Relaxed structures: Fm-3m LaBi(100) on F-43m CdTe(100)

2 cells of LaBi(100) on 2 of CdTe(100), with [010] along [001]; the film is strained by −1.6% and −1.6% in the plane and +0.5% along its normal. The learned potential PET-MAD placed the film on the substrate, for up to three pairs of terminations. DFT then relaxed up to 6 Å on each side of the interface, with the rest of the substrate held and the rest of the film rigid, and the same atoms of each slab alone.

The strained slab of Fm-3m LaBi(100) alone (8 Bi and 8 La atoms), relaxed in r2SCAN+rVV10:
16
Lattice="4.6152 4.6152 0 -4.6152 4.6152 0 0 0 23.04" pbc="T T F"
Bi -2.294 4.606 6.484
Bi 2.321 4.606 6.484
La 0.014 2.298 6.643
La 0.014 6.913 6.643
Bi 0.014 2.296 9.891
La -2.294 4.604 9.856
La 2.322 4.603 9.856
Bi 0.015 6.911 9.891
La 0.018 2.292 13.21
Bi -2.293 4.598 13.167
Bi 2.322 4.598 13.167
La 0.018 6.907 13.21
La -2.291 4.607 16.387
La 2.325 4.607 16.387
Bi 0.016 2.296 16.514
Bi 0.016 6.911 16.514

The interface (8 Bi, 14 Cd, 8 La and 14 Te atoms), relaxed in r2SCAN+rVV10:
44
Lattice="4.6152 4.6152 0 -4.6152 4.6152 0 0 0 48" pbc="T T F"
Te -0.024 2.299 6.767
Cd 0.002 0.595 8.837
Cd 0.013 4.02 8.828
Te -2.304 4.622 10.351
Te 2.309 4.622 10.363
Cd -2.283 6.926 12.007
Cd 2.286 6.935 12.008
Te 0 2.308 13.629
Te 0 6.923 13.629
Cd 0 0 15.261
Cd 0 4.615 15.261
Te -2.308 4.615 16.892
Te 2.308 4.615 16.892
Cd -2.308 2.308 18.524
Cd 2.308 2.308 18.524
Te 0 2.308 20.156
Te 0 6.923 20.156
Cd 0 0 21.788
Cd 0 4.615 21.788
Te -2.308 4.615 23.419
Te 2.308 4.615 23.419
Cd -2.305 6.879 25.025
Cd -2.308 2.336 25.075
Te 0.042 2.377 26.699
Te -0.041 6.991 26.704
Cd 0.546 4.757 28.361
Cd 4.064 4.763 28.36
Te -2.31 4.108 28.975
Bi 2.292 4.957 30.898
La -0.201 2.837 31.166
La 0.184 7.466 31.161
Bi -2.305 5.434 31.533
Bi -0.026 2.582 34.473
La 2.277 4.889 34.455
Bi -0.04 7.194 34.469
La -2.344 4.848 34.639
La -0.034 2.563 37.849
Bi -2.345 4.868 37.806
Bi 2.27 4.868 37.806
La -0.034 7.178 37.849
La -2.342 4.877 41.025
La 2.273 4.877 41.025
Bi -0.036 2.566 41.153
Bi -0.036 7.181 41.153
